Relaxed structures from a DFT study of these cases:
- MoO2Cl2 adsorbed on a full inhibitor layer of hexafluoroacetylacetone (enol) (bound by Hhfac → C5HO2F6* + ½ H2; 2.8 per nm²) on bare TiN(100)
- the reaction MoO2Cl2 → MoO2Cl* + Cl* at a full inhibitor layer of hexafluoroacetylacetone (enol) (bound by Hhfac → C5HO2F6* + ½ H2; 2.8 per nm²) on bare TiN(100)
- the reaction [C5HF6O2]* + MoO2Cl2 → Cl* + [C5HF6O2]MoO2Cl* at a full inhibitor layer of hexafluoroacetylacetone (enol) (bound by Hhfac → C5HO2F6* + ½ H2; 2.8 per nm²) on bare TiN(100)
- MoO2Cl2 adsorbed on a full inhibitor layer of hexafluoroacetylacetone (enol) (bound by Hhfac → C5HO2F6* + ½ H2; 2.8 per nm²), less one molecule per cell, on bare TiN(100)
- the reaction MoO2Cl2 → MoO2Cl* + Cl* at a full inhibitor layer of hexafluoroacetylacetone (enol) (bound by Hhfac → C5HO2F6* + ½ H2; 2.8 per nm²), less one molecule per cell, on bare TiN(100)
- the reaction [C5HF6O2]* + MoO2Cl2 → Cl* + [C5HF6O2]MoO2Cl* at a full inhibitor layer of hexafluoroacetylacetone (enol) (bound by Hhfac → C5HO2F6* + ½ H2; 2.8 per nm²), less one molecule per cell, on bare TiN(100)

They can include metastable forms and reference structures, such as a clean host or a free molecule. Learned potentials proposed many of the starting structures, and made any amorphous part.

A slab (C20Cl2F24H4MoN80O10Ti80, net moment 0.1 μB), relaxed in r2SCAN+rVV10 with the first 80 atoms held:
221
Lattice="13.3585 0 0 0 13.3585 0 0 0 25" pbc="T T F"
N 0 0 6
N 6.679 0 6
Ti 4.676 0.668 6
Ti 11.355 0.668 6
N 2.672 1.336 6
N 9.351 1.336 6
Ti 0.668 2.004 6
Ti 7.347 2.004 6
N 5.343 2.672 6
N 12.023 2.672 6
Ti 3.34 3.34 6
Ti 10.019 3.34 6
N 1.336 4.008 6
N 8.015 4.008 6
Ti 6.011 4.676 6
Ti 12.691 4.676 6
N 4.008 5.343 6
N 10.687 5.343 6
Ti 2.004 6.011 6
Ti 8.683 6.011 6
N 0 6.679 6
N 6.679 6.679 6
Ti 4.676 7.347 6
Ti 11.355 7.347 6
N 2.672 8.015 6
N 9.351 8.015 6
Ti 0.668 8.683 6
Ti 7.347 8.683 6
N 5.343 9.351 6
N 12.023 9.351 6
Ti 3.34 10.019 6
Ti 10.019 10.019 6
N 1.336 10.687 6
N 8.015 10.687 6
Ti 6.011 11.355 6
Ti 12.691 11.355 6
N 4.008 12.023 6
N 10.687 12.023 6
Ti 2.004 12.691 6
Ti 8.683 12.691 6
Ti 0 0 8.112
Ti 6.679 0 8.112
N 4.676 0.668 8.112
N 11.355 0.668 8.112
Ti 2.672 1.336 8.112
Ti 9.351 1.336 8.112
N 0.668 2.004 8.112
N 7.347 2.004 8.112
Ti 5.343 2.672 8.112
Ti 12.023 2.672 8.112
N 3.34 3.34 8.112
N 10.019 3.34 8.112
Ti 1.336 4.008 8.112
Ti 8.015 4.008 8.112
N 6.011 4.676 8.112
N 12.691 4.676 8.112
Ti 4.008 5.343 8.112
Ti 10.687 5.343 8.112
N 2.004 6.011 8.112
N 8.683 6.011 8.112
Ti 0 6.679 8.112
Ti 6.679 6.679 8.112
N 4.676 7.347 8.112
N 11.355 7.347 8.112
Ti 2.672 8.015 8.112
Ti 9.351 8.015 8.112
N 0.668 8.683 8.112
N 7.347 8.683 8.112
Ti 5.343 9.351 8.112
Ti 12.023 9.351 8.112
N 3.34 10.019 8.112
N 10.019 10.019 8.112
Ti 1.336 10.687 8.112
Ti 8.015 10.687 8.112
N 6.011 11.355 8.112
N 12.691 11.355 8.112
Ti 4.008 12.023 8.112
Ti 10.687 12.023 8.112
N 2.004 12.691 8.112
N 8.683 12.691 8.112
Ti 4.651 0.685 10.246
Ti 11.334 0.693 10.202
Ti 0.695 1.989 10.202
Ti 7.367 2.026 10.221
N 12.02 2.672 10.237
Ti 3.364 3.344 10.248
Ti 9.993 3.328 10.214
N 1.341 4.01 10.232
Ti 6.001 4.643 10.238
Ti 12.683 4.663 10.237
N 10.686 5.343 10.238
Ti 2.037 6.018 10.207
Ti 8.683 6.006 10.226
N 0 6.683 10.242
Ti 4.651 7.351 10.237
Ti 11.334 7.374 10.207
Ti 0.703 8.694 10.227
Ti 7.359 8.703 10.218
N 12.027 9.353 10.249
Ti 3.334 10.022 10.243
Ti 9.991 10.003 10.218
Ti 5.991 11.332 10.225
Ti 12.707 11.338 10.226
N 10.69 12.017 10.24
Ti 2.035 12.68 10.232
Ti 8.68 12.679 10.222
N 0.001 13.353 10.239
N 2.667 1.336 10.271
N 9.347 1.33 10.256
N 5.348 2.664 10.269
N 8.014 4.016 10.269
N 4.017 5.347 10.258
N 6.673 6.678 10.253
N 2.673 8.019 10.269
N 9.345 8.01 10.263
N 5.339 9.342 10.263
N 1.34 10.693 10.268
N 8.007 10.692 10.261
N 4.011 12.021 10.277
N 6.672 13.357 10.252
Ti 1.27 4.022 12.211
Ti 10.708 5.349 12.229
Ti 6.685 6.673 12.238
Ti 13.354 6.67 12.222
Ti 10.682 12.026 12.22
Ti 6.702 13.34 12.233
Ti 13.349 13.355 12.22
N 4.674 0.642 12.309
N 11.369 0.651 12.295
N 0.629 2.003 12.257
N 7.387 1.977 12.266
Ti 12.025 2.668 12.265
N 3.333 3.365 12.307
N 10.041 3.356 12.296
N 6.035 4.689 12.325
N 1.979 6.006 12.282
N 8.689 6.022 12.326
N 4.684 7.313 12.325
N 11.364 7.337 12.308
N 0.649 8.675 12.305
N 7.348 8.661 12.29
Ti 12.036 9.345 12.263
N 3.336 10.017 12.289
N 10.037 10.039 12.296
N 6.013 11.36 12.295
N 12.669 11.366 12.343
N 1.991 12.727 12.34
N 8.689 12.692 12.326
Ti 9.349 1.324 12.427
N 12.686 4.681 12.399
Ti 9.341 8.01 12.44
Ti 5.329 9.346 12.414
Ti 1.344 10.697 12.439
Ti 7.992 10.669 12.445
Ti 2.648 1.343 12.477
Ti 5.365 2.637 12.461
Ti 8.045 4.01 12.482
Ti 4.021 5.355 12.501
Ti 2.649 8.013 12.461
Ti 4.017 12.033 12.487
O 9.471 1.519 14.324
O 2.357 2.017 14.297
O 3.737 5.07 14.335
O 9.42 8.277 14.33
O 5.303 9.336 14.31
O 8.115 4.041 14.381
O 2.461 8.042 14.384
O 1.332 10.707 14.353
O 7.998 10.741 14.352
O 4.094 11.995 14.439
Mo 3.714 3.223 14.486
F 12.286 2.381 14.56
F 12.263 8.812 14.649
Cl 5.775 2.18 14.827
F 11.701 0.373 15.212
C 10.074 2.09 15.304
C 10.01 8.867 15.309
C 11.487 1.649 15.507
F 1.272 5.878 15.466
F 11.436 6.97 15.473
C 8.606 10.868 15.472
C 8.605 4.019 15.57
F 5.638 7.143 15.623
C 1.984 8.112 15.566
C 11.36 8.294 15.618
C 5.165 9.438 15.564
C 1.195 10.44 15.589
F 7.414 12.901 15.609
C 4.2 11.703 15.673
F 8.254 6.303 15.875
C 9.617 10.038 15.941
C 9.61 3.181 16.025
F 12.434 11.339 16.016
F 0.74 12.722 16.013
F 3.151 0.409 16.12
C 1.493 9.238 16.212
C 4.661 10.525 16.248
C 1.87 6.776 16.294
C 8.18 12.058 16.318
C 5.702 8.258 16.357
C 0.388 11.479 16.351
C 8.071 5.107 16.471
F 12.016 1.928 16.68
F 6.761 4.954 16.695
F 3.051 6.3 16.66
F 6.994 8.477 16.679
C 3.862 12.806 16.679
Cl 3.608 3.329 16.808
F 11.864 8.627 16.793
H 10.149 10.34 16.833
F 9.249 12.75 16.763
H 10.088 3.422 16.964
H 1.212 9.135 17.249
F 4.989 13.344 17.181
H 4.64 10.467 17.327
F 1.1 6.859 17.39
F 7.481 11.682 17.402
F 5.039 8.06 17.501
F 8.692 5.149 17.658
F 0.469 11.352 17.675
F 3.165 12.313 17.723

A slab (C20Cl2F24H4MoN80O10Ti80, net moment 0.3 μB), relaxed in r2SCAN+rVV10 with the first 80 atoms held:
221
Lattice="13.3585 0 0 0 13.3585 0 0 0 25" pbc="T T F"
N 0 0 6
N 6.679 0 6
Ti 4.676 0.668 6
Ti 11.355 0.668 6
N 2.672 1.336 6
N 9.351 1.336 6
Ti 0.668 2.004 6
Ti 7.347 2.004 6
N 5.343 2.672 6
N 12.023 2.672 6
Ti 3.34 3.34 6
Ti 10.019 3.34 6
N 1.336 4.008 6
N 8.015 4.008 6
Ti 6.011 4.676 6
Ti 12.691 4.676 6
N 4.008 5.343 6
N 10.687 5.343 6
Ti 2.004 6.011 6
Ti 8.683 6.011 6
N 0 6.679 6
N 6.679 6.679 6
Ti 4.676 7.347 6
Ti 11.355 7.347 6
N 2.672 8.015 6
N 9.351 8.015 6
Ti 0.668 8.683 6
Ti 7.347 8.683 6
N 5.343 9.351 6
N 12.023 9.351 6
Ti 3.34 10.019 6
Ti 10.019 10.019 6
N 1.336 10.687 6
N 8.015 10.687 6
Ti 6.011 11.355 6
Ti 12.691 11.355 6
N 4.008 12.023 6
N 10.687 12.023 6
Ti 2.004 12.691 6
Ti 8.683 12.691 6
Ti 0 0 8.112
Ti 6.679 0 8.112
N 4.676 0.668 8.112
N 11.355 0.668 8.112
Ti 2.672 1.336 8.112
Ti 9.351 1.336 8.112
N 0.668 2.004 8.112
N 7.347 2.004 8.112
Ti 5.343 2.672 8.112
Ti 12.023 2.672 8.112
N 3.34 3.34 8.112
N 10.019 3.34 8.112
Ti 1.336 4.008 8.112
Ti 8.015 4.008 8.112
N 6.011 4.676 8.112
N 12.691 4.676 8.112
Ti 4.008 5.343 8.112
Ti 10.687 5.343 8.112
N 2.004 6.011 8.112
N 8.683 6.011 8.112
Ti 0 6.679 8.112
Ti 6.679 6.679 8.112
N 4.676 7.347 8.112
N 11.355 7.347 8.112
Ti 2.672 8.015 8.112
Ti 9.351 8.015 8.112
N 0.668 8.683 8.112
N 7.347 8.683 8.112
Ti 5.343 9.351 8.112
Ti 12.023 9.351 8.112
N 3.34 10.019 8.112
N 10.019 10.019 8.112
Ti 1.336 10.687 8.112
Ti 8.015 10.687 8.112
N 6.011 11.355 8.112
N 12.691 11.355 8.112
Ti 4.008 12.023 8.112
Ti 10.687 12.023 8.112
N 2.004 12.691 8.112
N 8.683 12.691 8.112
N 6.674 -0.001 10.247
Ti 4.654 0.649 10.227
Ti 11.352 0.691 10.216
Ti 7.386 2.018 10.207
N 5.344 2.666 10.245
Ti 3.302 3.34 10.213
Ti 9.986 3.324 10.203
Ti 12.713 4.641 10.215
Ti 6.038 4.663 10.21
N 4.015 5.345 10.244
N 10.691 5.339 10.238
Ti 2.005 6.013 10.22
Ti 8.679 6.011 10.216
N 6.672 6.686 10.244
N 13.355 6.682 10.24
Ti 4.655 7.383 10.226
Ti 11.339 7.36 10.208
Ti 0.711 8.695 10.229
Ti 7.363 8.7 10.227
N 12.028 9.36 10.245
Ti 3.335 10.035 10.241
Ti 9.983 10.006 10.217
Ti 6.011 11.321 10.234
Ti 12.719 11.379 10.211
N 10.689 12.021 10.244
Ti 2.002 12.68 10.242
Ti 8.678 12.694 10.225
N 13.355 13.356 10.233
N 2.676 1.329 10.253
N 9.351 1.329 10.266
Ti 0.676 1.982 10.291
N 12.016 2.673 10.26
N 1.332 4.002 10.255
N 8.015 4.013 10.266
N 2.675 8.019 10.271
N 9.348 8.011 10.253
N 5.343 9.35 10.26
N 1.339 10.69 10.267
N 8.012 10.693 10.273
N 4.011 12.019 10.277
Ti 6.669 0.001 12.228
Ti 5.35 2.696 12.223
Ti 4 5.351 12.227
Ti 10.689 5.377 12.219
Ti 0.005 6.679 12.222
Ti 6.68 6.664 12.23
Ti 12.023 9.339 12.22
Ti 10.68 12.025 12.217
N 4.704 0.677 12.348
N 11.334 0.657 12.286
Ti 2.757 1.313 12.339
N 7.33 1.993 12.301
Ti 11.923 2.71 12.349
N 3.362 3.355 12.318
N 10.013 3.361 12.299
N 5.998 4.679 12.32
N 12.67 4.694 12.305
N 2.009 6.02 12.287
N 8.681 6.008 12.313
N 4.687 7.313 12.33
N 11.376 7.34 12.314
N 0.648 8.668 12.332
N 7.354 8.665 12.297
N 3.332 10.015 12.294
N 10.041 10.033 12.308
N 6.028 11.365 12.305
N 12.668 11.359 12.304
N 2.013 12.692 12.306
N 8.682 12.693 12.318
N 0.66 1.99 12.355
Ti 1.329 4.011 12.428
Ti 9.349 8.011 12.414
Ti 5.336 9.337 12.41
Ti 1.342 10.681 12.426
Ti 8.027 4.012 12.522
Ti 2.669 8.004 12.464
Ti 8.017 10.672 12.491
Ti 4.019 12.009 12.495
Ti 9.334 1.32 12.57
Ti 13.339 13.34 12.578
F 12.162 2.651 14.277
O 9.47 8.091 14.303
O 5.298 9.384 14.3
O 0.036 0.159 14.354
O 9.382 1.419 14.367
O 2.527 1.484 14.376
O 7.972 3.934 14.357
O 2.623 7.897 14.448
O 1.246 10.581 14.365
O 8.141 10.665 14.42
O 4.127 11.966 14.416
Mo 0.846 1.929 14.482
Cl 1.26 4.316 14.797
F 12.155 11.119 15.315
F 12.123 7.791 15.361
F 5.729 4.673 15.535
F 7.076 7.947 15.487
C 9.875 8.462 15.453
C 0.928 10.161 15.517
C 7.804 3.571 15.61
C 2.214 8.039 15.639
C 5.378 9.55 15.552
C 8.615 10.577 15.606
C 4.412 11.8 15.649
C 9.457 1.739 15.659
F 10.654 6.256 15.789
F 11.224 0.241 15.915
F 4.751 0.75 15.947
C 10.942 7.546 16.018
F 7.57 12.679 15.955
C 9.471 9.602 16.123
F 3.211 5.923 16.152
C 6.049 8.375 16.245
C 1.442 9.063 16.181
C 13.157 10.933 16.209
C 8.505 2.625 16.267
C 6.785 4.406 16.342
F 5.199 7.345 16.344
C 4.938 10.664 16.251
C 10.41 1.131 16.398
C 4.178 13.032 16.518
C 2.445 6.89 16.64
C 8.229 11.692 16.576
F 7.307 5.593 16.712
F 0.19 12.108 16.674
F 2.873 13.277 16.665
Cl 0.417 1.891 16.759
F 1.256 6.355 16.984
H 9.843 9.755 17.127
H 1.11 8.913 17.198
F 12.628 10.243 17.236
F 9.325 12.215 17.16
H 8.335 2.517 17.33
F 11.17 7.709 17.316
H 5.094 10.686 17.317
F 6.317 3.815 17.444
F 6.505 8.654 17.466
F 7.459 11.253 17.586
F 10.575 1.327 17.679
F 4.708 12.898 17.742
F 2.996 7.348 17.778

A slab (C20Cl2F24H4MoN80O10Ti80), relaxed in r2SCAN+rVV10 with the first 80 atoms held:
221
Lattice="13.3585 0 0 0 13.3585 0 0 0 25" pbc="T T F"
N 0 0 6
N 6.679 0 6
Ti 4.676 0.668 6
Ti 11.355 0.668 6
N 2.672 1.336 6
N 9.351 1.336 6
Ti 0.668 2.004 6
Ti 7.347 2.004 6
N 5.343 2.672 6
N 12.023 2.672 6
Ti 3.34 3.34 6
Ti 10.019 3.34 6
N 1.336 4.008 6
N 8.015 4.008 6
Ti 6.011 4.676 6
Ti 12.691 4.676 6
N 4.008 5.343 6
N 10.687 5.343 6
Ti 2.004 6.011 6
Ti 8.683 6.011 6
N 0 6.679 6
N 6.679 6.679 6
Ti 4.676 7.347 6
Ti 11.355 7.347 6
N 2.672 8.015 6
N 9.351 8.015 6
Ti 0.668 8.683 6
Ti 7.347 8.683 6
N 5.343 9.351 6
N 12.023 9.351 6
Ti 3.34 10.019 6
Ti 10.019 10.019 6
N 1.336 10.687 6
N 8.015 10.687 6
Ti 6.011 11.355 6
Ti 12.691 11.355 6
N 4.008 12.023 6
N 10.687 12.023 6
Ti 2.004 12.691 6
Ti 8.683 12.691 6
Ti 0 0 8.112
Ti 6.679 0 8.112
N 4.676 0.668 8.112
N 11.355 0.668 8.112
Ti 2.672 1.336 8.112
Ti 9.351 1.336 8.112
N 0.668 2.004 8.112
N 7.347 2.004 8.112
Ti 5.343 2.672 8.112
Ti 12.023 2.672 8.112
N 3.34 3.34 8.112
N 10.019 3.34 8.112
Ti 1.336 4.008 8.112
Ti 8.015 4.008 8.112
N 6.011 4.676 8.112
N 12.691 4.676 8.112
Ti 4.008 5.343 8.112
Ti 10.687 5.343 8.112
N 2.004 6.011 8.112
N 8.683 6.011 8.112
Ti 0 6.679 8.112
Ti 6.679 6.679 8.112
N 4.676 7.347 8.112
N 11.355 7.347 8.112
Ti 2.672 8.015 8.112
Ti 9.351 8.015 8.112
N 0.668 8.683 8.112
N 7.347 8.683 8.112
Ti 5.343 9.351 8.112
Ti 12.023 9.351 8.112
N 3.34 10.019 8.112
N 10.019 10.019 8.112
Ti 1.336 10.687 8.112
Ti 8.015 10.687 8.112
N 6.011 11.355 8.112
N 12.691 11.355 8.112
Ti 4.008 12.023 8.112
Ti 10.687 12.023 8.112
N 2.004 12.691 8.112
N 8.683 12.691 8.112
Ti 4.651 0.685 10.246
Ti 11.335 0.693 10.203
Ti 0.695 1.99 10.204
Ti 7.367 2.026 10.219
N 12.021 2.672 10.238
Ti 3.364 3.344 10.247
Ti 9.993 3.328 10.214
N 1.341 4.01 10.233
Ti 6.001 4.644 10.237
Ti 12.683 4.663 10.237
N 10.686 5.343 10.239
Ti 2.037 6.018 10.207
Ti 8.684 6.006 10.226
N 0 6.682 10.242
Ti 4.651 7.351 10.237
Ti 11.334 7.374 10.207
Ti 0.703 8.694 10.227
Ti 7.359 8.703 10.218
N 12.027 9.354 10.249
Ti 3.334 10.022 10.244
Ti 9.991 10.003 10.218
Ti 5.99 11.332 10.225
Ti 12.707 11.338 10.226
N 10.69 12.017 10.24
Ti 2.034 12.68 10.233
Ti 8.68 12.679 10.222
N 0.001 13.353 10.239
N 2.667 1.336 10.272
N 9.348 1.33 10.255
N 5.347 2.664 10.269
N 8.014 4.017 10.268
N 4.016 5.347 10.257
N 6.673 6.678 10.253
N 2.673 8.019 10.269
N 9.345 8.011 10.262
N 5.339 9.342 10.263
N 1.34 10.693 10.269
N 8.007 10.692 10.262
N 4.011 12.022 10.277
N 6.672 13.357 10.251
Ti 1.271 4.022 12.213
Ti 10.708 5.349 12.229
Ti 6.685 6.673 12.238
Ti 13.354 6.669 12.223
Ti 10.682 12.026 12.22
Ti 6.702 13.341 12.233
Ti 13.349 13.355 12.221
N 4.674 0.642 12.307
N 11.368 0.652 12.296
N 0.63 2.003 12.26
N 7.387 1.978 12.261
Ti 12.025 2.667 12.266
N 3.333 3.365 12.307
N 10.041 3.356 12.297
N 6.035 4.69 12.323
N 1.98 6.006 12.282
N 8.69 6.023 12.326
N 4.684 7.313 12.325
N 11.364 7.337 12.308
N 0.648 8.675 12.305
N 7.348 8.661 12.29
Ti 12.036 9.345 12.263
N 3.336 10.017 12.29
N 10.037 10.039 12.295
N 6.013 11.36 12.295
N 12.669 11.366 12.343
N 1.991 12.728 12.341
N 8.689 12.692 12.326
Ti 9.348 1.324 12.425
N 12.686 4.681 12.399
Ti 9.341 8.011 12.437
Ti 5.329 9.346 12.416
Ti 1.344 10.697 12.439
Ti 7.992 10.669 12.445
Ti 2.648 1.345 12.48
Ti 5.367 2.636 12.458
Ti 8.044 4.011 12.479
Ti 4.021 5.355 12.501
Ti 2.649 8.013 12.461
Ti 4.017 12.033 12.487
O 9.455 1.518 14.322
O 2.362 2.023 14.302
O 3.741 5.071 14.335
O 9.419 8.281 14.328
O 5.301 9.333 14.313
O 8.111 4.047 14.375
O 2.457 8.04 14.384
O 1.332 10.707 14.354
O 7.995 10.741 14.352
O 4.094 11.998 14.439
Mo 3.724 3.224 14.486
F 12.281 2.364 14.567
F 12.257 8.813 14.653
Cl 5.784 2.173 14.819
F 11.676 0.362 15.217
C 10.063 2.092 15.301
C 10.005 8.868 15.31
F 1.245 5.877 15.441
C 11.471 1.639 15.51
F 11.431 6.972 15.479
C 8.598 10.866 15.476
C 8.608 4.032 15.562
F 5.605 7.134 15.63
C 1.97 8.107 15.562
C 11.354 8.295 15.622
C 5.151 9.435 15.566
C 1.192 10.438 15.588
F 7.4 12.895 15.611
C 4.196 11.705 15.673
F 8.237 6.317 15.836
C 9.607 10.036 15.946
C 9.608 3.19 16.016
F 12.432 11.338 16.019
F 0.738 12.721 16.011
F 3.15 0.413 16.121
C 1.483 9.233 16.21
C 4.65 10.524 16.248
C 1.837 6.767 16.282
C 8.168 12.055 16.321
C 5.671 8.249 16.364
C 0.387 11.478 16.352
C 8.084 5.129 16.457
F 11.992 1.916 16.686
F 6.782 4.966 16.717
F 3.008 6.281 16.663
F 6.96 8.457 16.703
C 3.861 12.809 16.679
Cl 3.652 3.334 16.809
F 11.856 8.63 16.798
H 10.135 10.335 16.841
F 9.235 12.75 16.767
H 10.092 3.432 16.951
H 1.197 9.128 17.245
F 4.989 13.345 17.179
H 4.623 10.464 17.327
F 1.051 6.851 17.367
F 7.47 11.677 17.405
F 4.991 8.056 17.5
F 8.735 5.199 17.627
F 0.47 11.352 17.676
F 3.164 12.317 17.724

A slab (C20Cl2F24H4MoN80O10Ti80, net moment 0.7 μB), relaxed in r2SCAN+rVV10 with the first 80 atoms held:
221
Lattice="13.3585 0 0 0 13.3585 0 0 0 25" pbc="T T F"
N 0 0 6
N 6.679 0 6
Ti 4.676 0.668 6
Ti 11.355 0.668 6
N 2.672 1.336 6
N 9.351 1.336 6
Ti 0.668 2.004 6
Ti 7.347 2.004 6
N 5.343 2.672 6
N 12.023 2.672 6
Ti 3.34 3.34 6
Ti 10.019 3.34 6
N 1.336 4.008 6
N 8.015 4.008 6
Ti 6.011 4.676 6
Ti 12.691 4.676 6
N 4.008 5.343 6
N 10.687 5.343 6
Ti 2.004 6.011 6
Ti 8.683 6.011 6
N 0 6.679 6
N 6.679 6.679 6
Ti 4.676 7.347 6
Ti 11.355 7.347 6
N 2.672 8.015 6
N 9.351 8.015 6
Ti 0.668 8.683 6
Ti 7.347 8.683 6
N 5.343 9.351 6
N 12.023 9.351 6
Ti 3.34 10.019 6
Ti 10.019 10.019 6
N 1.336 10.687 6
N 8.015 10.687 6
Ti 6.011 11.355 6
Ti 12.691 11.355 6
N 4.008 12.023 6
N 10.687 12.023 6
Ti 2.004 12.691 6
Ti 8.683 12.691 6
Ti 0 0 8.112
Ti 6.679 0 8.112
N 4.676 0.668 8.112
N 11.355 0.668 8.112
Ti 2.672 1.336 8.112
Ti 9.351 1.336 8.112
N 0.668 2.004 8.112
N 7.347 2.004 8.112
Ti 5.343 2.672 8.112
Ti 12.023 2.672 8.112
N 3.34 3.34 8.112
N 10.019 3.34 8.112
Ti 1.336 4.008 8.112
Ti 8.015 4.008 8.112
N 6.011 4.676 8.112
N 12.691 4.676 8.112
Ti 4.008 5.343 8.112
Ti 10.687 5.343 8.112
N 2.004 6.011 8.112
N 8.683 6.011 8.112
Ti 0 6.679 8.112
Ti 6.679 6.679 8.112
N 4.676 7.347 8.112
N 11.355 7.347 8.112
Ti 2.672 8.015 8.112
Ti 9.351 8.015 8.112
N 0.668 8.683 8.112
N 7.347 8.683 8.112
Ti 5.343 9.351 8.112
Ti 12.023 9.351 8.112
N 3.34 10.019 8.112
N 10.019 10.019 8.112
Ti 1.336 10.687 8.112
Ti 8.015 10.687 8.112
N 6.011 11.355 8.112
N 12.691 11.355 8.112
Ti 4.008 12.023 8.112
Ti 10.687 12.023 8.112
N 2.004 12.691 8.112
N 8.683 12.691 8.112
Ti 4.678 0.661 10.249
Ti 11.328 0.694 10.209
Ti 0.687 1.991 10.202
Ti 7.368 1.995 10.214
N 5.345 2.662 10.246
N 12.019 2.671 10.241
Ti 9.989 3.331 10.219
N 1.337 4.01 10.236
Ti 6.007 4.649 10.225
Ti 12.683 4.66 10.232
N 10.686 5.34 10.236
Ti 2.035 6.018 10.203
Ti 8.686 6.004 10.214
N 0.001 6.683 10.242
N 6.676 6.685 10.247
Ti 4.654 7.36 10.225
Ti 11.337 7.365 10.199
N 9.345 8.012 10.244
Ti 0.71 8.693 10.223
Ti 7.356 8.72 10.224
N 12.024 9.354 10.239
Ti 3.343 10.025 10.25
Ti 9.978 10.015 10.216
Ti 12.712 11.345 10.217
N 10.683 12.023 10.247
Ti 2.032 12.677 10.224
Ti 8.649 12.684 10.234
N 13.356 13.355 10.236
N 2.675 1.329 10.263
N 9.347 1.33 10.265
Ti 3.344 3.338 10.26
N 8.013 4.009 10.262
N 4.017 5.346 10.257
N 2.676 8.021 10.266
N 5.344 9.353 10.273
N 1.343 10.69 10.266
N 8.008 10.695 10.285
Ti 6.014 11.354 10.259
N 4.015 12.015 10.283
N 6.672 13.355 10.277
Ti 1.285 4.027 12.229
Ti 10.703 5.345 12.228
Ti 6.689 6.661 12.228
Ti 13.349 6.674 12.225
Ti 12.03 9.352 12.218
Ti 10.694 12.032 12.223
Ti 13.347 13.352 12.218
N 4.655 0.647 12.283
N 11.369 0.653 12.305
N 0.643 2.002 12.28
N 7.357 2.01 12.268
Ti 5.389 2.657 12.331
Ti 12.027 2.667 12.27
N 3.316 3.36 12.301
N 10.036 3.366 12.299
N 6.037 4.691 12.295
N 1.984 6.008 12.276
N 8.684 6.006 12.303
N 4.691 7.327 12.32
N 11.377 7.34 12.289
N 0.639 8.672 12.313
N 7.359 8.672 12.302
N 3.336 10.009 12.294
N 10.044 10.029 12.301
N 6.027 11.357 12.337
N 12.666 11.362 12.337
N 1.982 12.711 12.335
N 8.69 12.685 12.339
Ti 9.346 1.341 12.434
N 12.688 4.684 12.389
Ti 9.34 7.995 12.381
Ti 5.351 9.343 12.431
Ti 1.335 10.689 12.434
Ti 2.635 1.296 12.487
Ti 8.023 4.015 12.491
Ti 4.025 5.404 12.469
Ti 2.651 8.017 12.45
Ti 3.993 12.023 12.496
Ti 6.681 13.343 12.502
Ti 8.046 10.674 12.574
O 9.498 1.583 14.314
O 2.615 1.766 14.286
O 3.875 5.074 14.288
O 9.455 8.033 14.254
O 5.315 9.311 14.334
Mo 3.747 3.229 14.397
O 8 4.001 14.388
O 2.464 7.972 14.385
O 1.299 10.618 14.351
O 8.271 10.615 14.493
O 3.929 11.962 14.459
F 12.267 2.445 14.569
Cl 6.522 0.333 14.721
F 12.258 7.809 15.099
F 11.698 0.464 15.303
C 10.053 2.166 15.311
F 1.171 5.753 15.27
F 10.899 6.154 15.411
C 9.986 8.346 15.368
C 11.469 1.746 15.545
C 1.889 7.976 15.524
C 1.027 10.279 15.547
C 8.533 4.057 15.56
F 7.964 6.311 15.614
C 5.046 9.385 15.569
C 8.832 10.492 15.649
F 5.419 7.069 15.656
F 12.223 11.152 15.693
C 4.003 11.63 15.678
C 11.118 7.434 15.776
C 9.554 3.25 16.022
F 0.503 12.527 16.047
C 9.676 9.478 16.094
F 9.03 12.794 16.119
C 1.732 6.602 16.18
C 1.299 9.064 16.157
C 4.465 10.44 16.234
C 0.11 11.267 16.246
F 2.906 0.309 16.27
Cl 4.666 2.928 16.445
C 8.05 5.221 16.4
C 5.489 8.181 16.391
F 2.879 6.068 16.581
C 8.571 11.634 16.624
F 11.991 2.083 16.706
F 6.765 8.345 16.798
C 3.569 12.64 16.757
H 10.043 3.527 16.945
F 6.846 5.013 16.937
F 7.266 11.769 16.879
F 11.408 7.463 17.07
H 10.126 9.596 17.068
F 0.905 6.632 17.234
H 0.912 8.915 17.153
H 4.374 10.343 17.306
F 8.895 5.513 17.405
F 4.643 13.09 17.424
F 4.744 8.008 17.49
F 13.337 11.056 17.554
F 2.773 12.029 17.672
F 9.191 11.45 17.801
